Relaxed structures from a DFT study of the reaction Si2H6(g) → Si2H5* + H* (dissociative adsorption; Si2H5 goes to the Ge atom and H to the Si atom) at the two atoms of one dimer (bare Si and bare Ge) on clean Si0.75Ge0.25(001)-2×1, strained to the lattice of Si (−1.0%)

They can include metastable forms and reference structures, such as a clean host or a free molecule. Learned potentials proposed many of the starting structures, and made any amorphous part.

A slab (Ge28H32Si84), relaxed in r2SCAN+rVV10 with the first 64 atoms held:
144
Lattice="15.3748 0 0 0 15.3748 0 0 0 27.5" pbc="T T F"
H 1.922 0.796 6.033
H 5.766 0.796 6.033
H 9.609 0.796 6.033
H 13.453 0.758 6
H 1.922 3.047 6.033
H 5.766 3.047 6.033
H 9.609 3.047 6.033
H 13.453 3.085 6
H 1.922 4.64 6.033
H 5.766 4.64 6.033
H 9.609 4.602 6
H 13.453 4.602 6
H 1.922 6.891 6.033
H 5.766 6.891 6.033
H 9.609 6.929 6
H 13.453 6.929 6
H 1.922 8.446 6
H 5.766 8.483 6.033
H 9.609 8.483 6.033
H 13.453 8.483 6.033
H 5.766 10.735 6.033
H 9.609 10.735 6.033
H 13.453 10.735 6.033
H 1.922 10.773 6
H 1.922 12.327 6.033
H 5.766 12.327 6.033
H 9.609 12.327 6.033
H 13.453 12.327 6.033
H 1.922 14.579 6.033
H 5.766 14.579 6.033
H 9.609 14.579 6.033
H 13.453 14.579 6.033
Si 1.922 1.922 7.009
Si 5.766 1.922 7.009
Si 9.609 1.922 7.009
Ge 13.453 1.922 7.009
Si 1.922 5.766 7.009
Si 5.766 5.766 7.009
Ge 9.609 5.766 7.009
Ge 13.453 5.766 7.009
Ge 1.922 9.609 7.009
Si 5.766 9.609 7.009
Si 9.609 9.609 7.009
Si 13.453 9.609 7.009
Si 1.922 13.453 7.009
Si 5.766 13.453 7.009
Si 9.609 13.453 7.009
Si 13.453 13.453 7.009
Si 0 1.922 8.391
Ge 3.844 1.922 8.391
Si 7.687 1.922 8.391
Si 11.531 1.922 8.391
Ge 0 5.766 8.391
Si 3.844 5.766 8.391
Si 7.687 5.766 8.391
Si 11.531 5.766 8.391
Si 0 9.609 8.391
Si 3.844 9.609 8.391
Si 7.687 9.609 8.391
Si 11.531 9.609 8.391
Ge 0 13.453 8.391
Ge 3.844 13.453 8.391
Si 7.687 13.453 8.391
Si 11.531 13.453 8.391
Si 7.604 3.848 9.739
Si 11.558 3.844 9.741
Si 3.896 7.692 9.749
Si 7.653 11.528 9.742
Si 11.531 11.528 9.741
Si 7.675 0.002 9.76
Ge 11.589 0 9.794
Si 15.36 0.025 9.774
Si 15.321 3.816 9.774
Si 3.84 3.867 9.77
Si 0.023 7.714 9.764
Ge 7.673 7.684 9.796
Ge 11.582 7.687 9.783
Si 3.839 11.51 9.764
Si 15.345 11.507 9.765
Ge 3.908 15.372 9.841
Si 1.965 7.697 11.045
Si 9.588 11.514 11.032
Si 1.91 0.01 11.08
Si 9.602 -0.001 11.076
Si 1.888 3.839 11.054
Ge 9.571 3.844 11.054
Si 9.642 7.679 11.118
Si 1.901 11.532 11.056
Si 13.423 3.807 11.203
Si 5.725 3.85 11.191
Si 5.753 7.693 11.222
Ge 13.431 11.529 11.229
Ge 5.744 11.556 11.227
Si 13.511 0.006 11.25
Ge 13.532 7.712 11.268
Si 5.841 15.356 11.261
Si 1.909 1.925 12.399
Si 9.596 1.904 12.429
Si 1.91 5.768 12.374
Si 1.923 9.613 12.394
Si 9.631 9.615 12.409
Si 9.591 13.432 12.362
Si 1.923 13.461 12.392
Si 9.631 5.769 12.452
Si 13.412 1.918 12.634
Si 13.5 13.473 12.646
Ge 5.731 1.938 12.654
Ge 13.473 5.712 12.687
Ge 5.728 5.767 12.653
Ge 5.772 9.589 12.7
Si 13.464 9.63 12.715
Si 5.787 13.474 12.69
Si 3.695 1.828 13.943
Si 11.426 1.822 13.926
Si 3.692 5.874 13.937
Si 0.116 9.729 13.946
Si 0.111 13.332 13.932
Si 7.817 13.339 13.924
Si 3.747 13.596 13.909
Ge 11.457 13.557 13.925
Ge 0.048 2.023 13.964
Ge 7.763 2.052 14.034
Si 0.145 5.648 13.955
Ge 7.776 5.697 14.022
Si 11.445 5.849 13.974
Si 3.712 9.462 13.952
Si 11.446 9.5 13.954
Si 7.831 9.74 13.962
Si 10.584 3.839 14.718
Si 2.822 3.852 14.674
Si 0.995 7.693 14.674
Si 8.711 7.739 14.725
Ge 2.874 11.54 14.737
Si 10.536 11.508 14.681
Si 0.982 15.347 14.698
Si 8.698 15.365 14.675
Si 10.915 0.025 15.414
Si 3.206 7.67 15.416
Si 0.574 11.536 15.432
Si 8.318 11.552 15.424
Ge 3.269 0.005 15.535
Si 0.624 3.868 15.457
Ge 10.998 7.689 15.554
Ge 8.326 3.867 15.672

A slab (Ge28H38Si86), relaxed in r2SCAN+rVV10 with the first 64 atoms held:
152
Lattice="15.3748 0 0 0 15.3748 0 0 0 27.5" pbc="T T F"
H 1.922 0.796 6.033
H 5.766 0.796 6.033
H 9.609 0.796 6.033
H 13.453 0.758 6
H 1.922 3.047 6.033
H 5.766 3.047 6.033
H 9.609 3.047 6.033
H 13.453 3.085 6
H 1.922 4.64 6.033
H 5.766 4.64 6.033
H 9.609 4.602 6
H 13.453 4.602 6
H 1.922 6.891 6.033
H 5.766 6.891 6.033
H 9.609 6.929 6
H 13.453 6.929 6
H 1.922 8.446 6
H 5.766 8.483 6.033
H 9.609 8.483 6.033
H 13.453 8.483 6.033
H 5.766 10.735 6.033
H 9.609 10.735 6.033
H 13.453 10.735 6.033
H 1.922 10.773 6
H 1.922 12.327 6.033
H 5.766 12.327 6.033
H 9.609 12.327 6.033
H 13.453 12.327 6.033
H 1.922 14.579 6.033
H 5.766 14.579 6.033
H 9.609 14.579 6.033
H 13.453 14.579 6.033
Si 1.922 1.922 7.009
Si 5.766 1.922 7.009
Si 9.609 1.922 7.009
Ge 13.453 1.922 7.009
Si 1.922 5.766 7.009
Si 5.766 5.766 7.009
Ge 9.609 5.766 7.009
Ge 13.453 5.766 7.009
Ge 1.922 9.609 7.009
Si 5.766 9.609 7.009
Si 9.609 9.609 7.009
Si 13.453 9.609 7.009
Si 1.922 13.453 7.009
Si 5.766 13.453 7.009
Si 9.609 13.453 7.009
Si 13.453 13.453 7.009
Si 0 1.922 8.391
Ge 3.844 1.922 8.391
Si 7.687 1.922 8.391
Si 11.531 1.922 8.391
Ge 0 5.766 8.391
Si 3.844 5.766 8.391
Si 7.687 5.766 8.391
Si 11.531 5.766 8.391
Si 0 9.609 8.391
Si 3.844 9.609 8.391
Si 7.687 9.609 8.391
Si 11.531 9.609 8.391
Ge 0 13.453 8.391
Ge 3.844 13.453 8.391
Si 7.687 13.453 8.391
Si 11.531 13.453 8.391
Si 7.608 3.848 9.742
Si 11.561 3.842 9.739
Si 3.895 7.691 9.749
Si 7.656 11.528 9.744
Si 11.531 11.53 9.739
Si 7.675 0.001 9.761
Ge 11.585 0 9.797
Si 15.359 0.025 9.775
Si 15.323 3.816 9.776
Si 3.843 3.868 9.772
Si 0.02 7.713 9.762
Ge 7.672 7.683 9.795
Ge 11.58 7.687 9.781
Si 3.841 11.51 9.764
Si 15.344 11.508 9.764
Ge 3.908 15.371 9.842
Si 1.961 7.693 11.041
Si 9.592 11.513 11.036
Si 1.909 0.008 11.081
Si 1.89 3.839 11.058
Ge 9.58 3.843 11.055
Si 9.641 7.677 11.115
Si 1.9 11.534 11.053
Si 9.6 15.372 11.084
Si 13.423 3.809 11.203
Si 5.729 3.852 11.194
Si 5.752 7.69 11.221
Ge 13.429 11.532 11.226
Ge 5.746 11.556 11.228
Si 13.51 0.007 11.251
Ge 13.53 7.713 11.265
Si 5.842 15.356 11.262
Si 1.909 1.923 12.401
Si 9.592 1.906 12.432
Si 1.912 5.77 12.378
Si 9.633 5.767 12.443
Si 1.912 9.61 12.383
Si 9.627 9.613 12.403
Si 9.588 13.429 12.369
Si 1.921 13.459 12.395
Si 13.408 1.92 12.636
Si 13.498 13.475 12.647
Ge 5.733 1.937 12.655
Ge 13.462 5.714 12.684
Ge 5.738 5.768 12.659
Ge 5.773 9.588 12.698
Si 13.452 9.633 12.707
Si 5.788 13.474 12.692
Si 3.696 1.831 13.944
Si 11.421 1.827 13.929
Si 3.698 5.873 13.939
Si 3.702 9.466 13.93
Si 0.104 9.733 13.935
Si 7.845 9.722 13.939
Si 0.109 13.334 13.933
Si 7.813 13.336 13.936
Si 3.748 13.598 13.911
Ge 11.457 13.56 13.931
Ge 0.045 2.022 13.965
Ge 7.762 2.047 14.039
Si 0.137 5.649 13.95
Ge 7.807 5.698 13.997
Si 11.437 5.863 13.976
Si 11.438 9.494 13.95
Si 10.575 3.849 14.707
Si 2.825 3.853 14.677
Si 0.971 7.698 14.668
Ge 2.871 11.54 14.73
Si 10.539 11.506 14.669
Si 0.979 15.349 14.703
Si 8.698 15.361 14.683
Si 8.633 7.741 14.884
Si 10.916 0.029 15.418
Si 3.186 7.681 15.396
Si 0.572 11.534 15.428
Si 8.321 11.53 15.406
Ge 3.268 0.007 15.535
Si 0.623 3.871 15.454
Ge 11.014 7.696 15.578
Ge 8.325 3.877 15.66
H 5.274 10.273 16.453
H 6.005 6.558 16.615
H 8.003 7.924 16.552
Si 6.727 7.595 17.382
Si 5.596 9.613 17.742
H 4.35 9.302 18.486
H 7.315 7.014 18.615
H 6.47 10.486 18.561

A slab (Ge28H38Si86), relaxed in r2SCAN+rVV10 with the first 64 atoms held:
152
Lattice="15.3748 0 0 0 15.3748 0 0 0 27.5" pbc="T T F"
H 1.922 0.796 6.033
H 5.766 0.796 6.033
H 9.609 0.796 6.033
H 13.453 0.758 6
H 1.922 3.047 6.033
H 5.766 3.047 6.033
H 9.609 3.047 6.033
H 13.453 3.085 6
H 1.922 4.64 6.033
H 5.766 4.64 6.033
H 9.609 4.602 6
H 13.453 4.602 6
H 1.922 6.891 6.033
H 5.766 6.891 6.033
H 9.609 6.929 6
H 13.453 6.929 6
H 1.922 8.446 6
H 5.766 8.483 6.033
H 9.609 8.483 6.033
H 13.453 8.483 6.033
H 5.766 10.735 6.033
H 9.609 10.735 6.033
H 13.453 10.735 6.033
H 1.922 10.773 6
H 1.922 12.327 6.033
H 5.766 12.327 6.033
H 9.609 12.327 6.033
H 13.453 12.327 6.033
H 1.922 14.579 6.033
H 5.766 14.579 6.033
H 9.609 14.579 6.033
H 13.453 14.579 6.033
Si 1.922 1.922 7.009
Si 5.766 1.922 7.009
Si 9.609 1.922 7.009
Ge 13.453 1.922 7.009
Si 1.922 5.766 7.009
Si 5.766 5.766 7.009
Ge 9.609 5.766 7.009
Ge 13.453 5.766 7.009
Ge 1.922 9.609 7.009
Si 5.766 9.609 7.009
Si 9.609 9.609 7.009
Si 13.453 9.609 7.009
Si 1.922 13.453 7.009
Si 5.766 13.453 7.009
Si 9.609 13.453 7.009
Si 13.453 13.453 7.009
Si 0 1.922 8.391
Ge 3.844 1.922 8.391
Si 7.687 1.922 8.391
Si 11.531 1.922 8.391
Ge 0 5.766 8.391
Si 3.844 5.766 8.391
Si 7.687 5.766 8.391
Si 11.531 5.766 8.391
Si 0 9.609 8.391
Si 3.844 9.609 8.391
Si 7.687 9.609 8.391
Si 11.531 9.609 8.391
Ge 0 13.453 8.391
Ge 3.844 13.453 8.391
Si 7.687 13.453 8.391
Si 11.531 13.453 8.391
Si 7.608 3.848 9.74
Si 11.562 3.842 9.738
Si 3.895 7.691 9.748
Si 7.656 11.528 9.743
Si 11.53 11.529 9.742
Si 7.675 0.002 9.761
Ge 11.586 0 9.796
Si 15.358 0.025 9.775
Si 15.321 3.816 9.775
Si 3.841 3.867 9.77
Si 0.021 7.715 9.763
Ge 7.673 7.684 9.795
Ge 11.581 7.687 9.782
Si 3.84 11.509 9.764
Si 15.343 11.507 9.765
Ge 3.908 15.372 9.841
Si 1.962 7.7 11.041
Si 9.59 11.509 11.038
Si 1.909 0.011 11.08
Si 1.888 3.84 11.054
Ge 9.581 3.837 11.051
Si 9.642 7.677 11.116
Si 1.899 11.534 11.055
Si 9.601 15.37 11.081
Si 13.423 3.81 11.205
Si 5.727 3.851 11.189
Si 5.752 7.692 11.22
Ge 13.428 11.529 11.231
Ge 5.746 11.557 11.226
Si 13.51 0.006 11.251
Ge 13.53 7.714 11.267
Si 5.841 15.356 11.261
Si 1.909 1.927 12.401
Si 9.597 1.903 12.431
Si 1.906 5.773 12.37
Si 9.634 5.761 12.436
Si 1.918 9.614 12.391
Si 9.625 9.61 12.412
Si 9.589 13.429 12.367
Si 1.92 13.462 12.392
Si 13.41 1.919 12.635
Si 13.496 13.474 12.648
Ge 5.73 1.938 12.652
Ge 13.462 5.718 12.688
Ge 5.732 5.765 12.652
Ge 5.774 9.589 12.697
Si 13.452 9.63 12.716
Si 5.786 13.474 12.69
Si 3.697 1.832 13.944
Si 11.426 1.822 13.931
Si 3.691 5.878 13.925
Si 3.713 9.47 13.942
Si 0.109 9.731 13.942
Si 7.839 9.729 13.947
Si 0.108 13.336 13.931
Si 7.812 13.334 13.931
Si 3.746 13.6 13.909
Ge 11.454 13.554 13.932
Ge 0.047 2.025 13.966
Ge 7.76 2.043 14.032
Si 0.14 5.654 13.951
Ge 7.804 5.695 13.978
Si 11.432 5.866 13.975
Si 11.434 9.491 13.958
Si 10.586 3.845 14.704
Si 2.826 3.857 14.673
Si 0.987 7.698 14.677
Ge 2.87 11.544 14.733
Si 10.529 11.503 14.676
Si 0.979 15.35 14.701
Si 8.694 15.359 14.683
Si 8.61 7.735 14.886
Si 10.912 0.024 15.416
Si 3.207 7.676 15.4
Si 0.572 11.538 15.429
Si 8.311 11.537 15.414
Ge 3.268 0.008 15.535
Si 0.626 3.875 15.454
Ge 8.333 3.872 15.64
Ge 10.989 7.694 15.58
H 5.393 5.181 16.419
H 7.614 7.828 16.377
Si 7.597 7.074 17.742
Si 5.762 5.611 17.79
H 8.909 6.401 17.849
H 4.613 6.284 18.442
H 6.187 4.437 18.592
H 7.526 8.209 18.695

A slab (Ge28H38Si86), relaxed in r2SCAN+rVV10 with the first 64 atoms held:
152
Lattice="15.3748 0 0 0 15.3748 0 0 0 27.5" pbc="T T F"
H 1.922 0.796 6.033
H 5.766 0.796 6.033
H 9.609 0.796 6.033
H 13.453 0.758 6
H 1.922 3.047 6.033
H 5.766 3.047 6.033
H 9.609 3.047 6.033
H 13.453 3.085 6
H 1.922 4.64 6.033
H 5.766 4.64 6.033
H 9.609 4.602 6
H 13.453 4.602 6
H 1.922 6.891 6.033
H 5.766 6.891 6.033
H 9.609 6.929 6
H 13.453 6.929 6
H 1.922 8.446 6
H 5.766 8.483 6.033
H 9.609 8.483 6.033
H 13.453 8.483 6.033
H 5.766 10.735 6.033
H 9.609 10.735 6.033
H 13.453 10.735 6.033
H 1.922 10.773 6
H 1.922 12.327 6.033
H 5.766 12.327 6.033
H 9.609 12.327 6.033
H 13.453 12.327 6.033
H 1.922 14.579 6.033
H 5.766 14.579 6.033
H 9.609 14.579 6.033
H 13.453 14.579 6.033
Si 1.922 1.922 7.009
Si 5.766 1.922 7.009
Si 9.609 1.922 7.009
Ge 13.453 1.922 7.009
Si 1.922 5.766 7.009
Si 5.766 5.766 7.009
Ge 9.609 5.766 7.009
Ge 13.453 5.766 7.009
Ge 1.922 9.609 7.009
Si 5.766 9.609 7.009
Si 9.609 9.609 7.009
Si 13.453 9.609 7.009
Si 1.922 13.453 7.009
Si 5.766 13.453 7.009
Si 9.609 13.453 7.009
Si 13.453 13.453 7.009
Si 0 1.922 8.391
Ge 3.844 1.922 8.391
Si 7.687 1.922 8.391
Si 11.531 1.922 8.391
Ge 0 5.766 8.391
Si 3.844 5.766 8.391
Si 7.687 5.766 8.391
Si 11.531 5.766 8.391
Si 0 9.609 8.391
Si 3.844 9.609 8.391
Si 7.687 9.609 8.391
Si 11.531 9.609 8.391
Ge 0 13.453 8.391
Ge 3.844 13.453 8.391
Si 7.687 13.453 8.391
Si 11.531 13.453 8.391
Si 7.607 3.848 9.742
Si 11.558 3.843 9.741
Si 3.895 7.691 9.749
Si 7.657 11.528 9.743
Si 11.536 11.531 9.737
Si 7.675 0.001 9.761
Ge 11.584 0 9.796
Si 15.357 0.025 9.774
Si 15.32 3.816 9.776
Si 3.84 3.867 9.771
Si 0.023 7.715 9.765
Ge 7.674 7.683 9.796
Ge 11.582 7.686 9.781
Si 3.841 11.509 9.763
Si 15.347 11.507 9.765
Ge 3.906 15.372 9.841
Si 1.965 7.697 11.046
Si 9.597 11.517 11.03
Si 1.907 0.009 11.08
Si 9.599 -0.001 11.084
Si 1.887 3.839 11.056
Ge 9.576 3.846 11.058
Si 9.643 7.676 11.115
Si 1.903 11.532 11.056
Si 5.726 3.85 11.191
Si 13.421 3.81 11.204
Si 5.752 7.689 11.219
Ge 13.431 11.53 11.228
Ge 5.746 11.554 11.227
Si 13.508 0.008 11.251
Ge 13.531 7.712 11.267
Si 5.84 15.356 11.26
Si 1.907 1.924 12.4
Si 9.59 1.906 12.431
Si 1.909 5.769 12.376
Si 1.923 9.613 12.396
Si 9.639 9.618 12.391
Si 9.589 13.429 12.368
Si 1.921 13.46 12.392
Si 9.627 5.77 12.452
Si 13.406 1.921 12.636
Si 13.498 13.475 12.646
Ge 5.73 1.936 12.653
Ge 13.46 5.715 12.688
Ge 5.731 5.765 12.654
Ge 5.775 9.585 12.697
Si 13.457 9.632 12.711
Si 5.784 13.474 12.687
Si 3.694 1.828 13.943
Si 11.418 1.831 13.928
Si 3.693 5.869 13.936
Si 11.44 9.495 13.949
Si 0.11 9.729 13.942
Si 7.857 9.72 13.915
Si 0.109 13.335 13.93
Si 7.809 13.338 13.929
Si 3.745 13.597 13.908
Ge 11.458 13.561 13.933
Ge 0.044 2.024 13.965
Ge 7.759 2.047 14.037
Si 0.137 5.648 13.952
Ge 7.791 5.692 14.002
Si 11.434 5.864 13.982
Si 3.717 9.461 13.952
Si 2.821 3.85 14.675
Si 10.569 3.851 14.709
Si 0.981 7.692 14.673
Ge 2.876 11.538 14.733
Si 10.541 11.507 14.667
Si 0.978 15.35 14.701
Si 8.694 15.361 14.682
Si 8.62 7.739 14.88
Si 10.911 0.031 15.416
Si 3.194 7.667 15.408
Si 0.578 11.536 15.426
Si 8.315 11.529 15.39
Ge 3.266 0.005 15.535
Si 0.621 3.871 15.455
Ge 10.999 7.699 15.577
Ge 8.318 3.873 15.662
H 7.914 7.703 16.504
H 5.998 9.2 16.525
Si 6.942 8.504 17.426
H 6.26 7.382 18.119
H 9.66 9.924 18.205
Si 8.306 9.83 18.796
H 7.692 11.168 18.951
H 8.39 9.153 20.116
